Relaxed point defects in ScHf5Pd16Si7 (I4mm)

Each is one defect in a periodic cell, named by the atoms that it adds and removes. Nearby atoms may have rearranged, and its site needn't be the most stable one. Unless it was free, the lattice is the bulk crystal's, which may come from another functional.

One interstitial C atom (CHf10Pd32Sc2Si14), relaxed in r2SCAN with the lattice free:
59
Lattice="-8.5646 0 0 0 -8.5646 0 0 0 12.1208" pbc="T T T"
Pd -4.281 -6.263 1.394
Pd -6.262 -4.282 1.394
Pd -2.299 -4.282 1.394
Pd -4.281 -2.3 1.394
Pd -8.563 -5.748 1.983
Pd -8.563 -2.816 1.983
Pd -5.747 0.001 1.983
Pd -2.815 0.001 1.983
Sc -8.563 0.001 2.354
Si -6.42 -6.421 3.002
Si -2.141 -6.421 3.002
Si -6.42 -2.142 3.002
Si -2.141 -2.142 3.002
Hf -4.281 -4.282 3.628
Pd -4.281 -7.069 4.078
Pd -7.068 -4.282 4.078
Pd -1.494 -4.282 4.078
Pd -4.281 -1.495 4.078
Pd -8.563 -6.566 4.648
Pd -8.563 -1.997 4.648
Pd -6.565 0.001 4.648
Pd -1.996 0.001 4.648
Hf -6.015 -6.016 6.044
Hf -2.546 -6.016 6.044
Hf -6.015 -2.547 6.044
Hf -2.546 -2.547 6.044
Si -8.563 0.001 6.039
Si -8.563 -4.282 6.054
Si -4.281 0.001 6.054
Pd -8.563 -6.578 7.453
Pd -8.563 -1.985 7.453
Pd -6.577 0.001 7.453
Pd -1.984 0.001 7.453
Pd -4.281 -7.066 8.019
Pd -7.065 -4.282 8.019
Pd -1.496 -4.282 8.019
Pd -4.281 -1.497 8.019
Sc -4.281 -4.282 8.507
Si -6.416 -6.417 9.095
Si -2.146 -6.417 9.095
Si -6.416 -2.147 9.095
Si -2.146 -2.147 9.095
Hf -8.563 0.001 9.737
Pd -8.563 -5.751 10.114
Pd -8.563 -2.812 10.114
Pd -5.75 0.001 10.114
Pd -2.811 0.001 10.114
Pd -4.281 -6.282 10.718
Pd -6.281 -4.282 10.718
Pd -2.281 -4.282 10.718
Pd -4.281 -2.282 10.718
Hf -6.93 -6.931 12.114
Hf -1.632 -6.931 12.114
Si -8.563 -4.282 12.112
Si -4.281 -4.282 12.094
Hf -6.93 -1.633 12.114
Hf -1.632 -1.633 12.114
C -8.563 0.001 12.074
Si -4.281 0.001 12.112
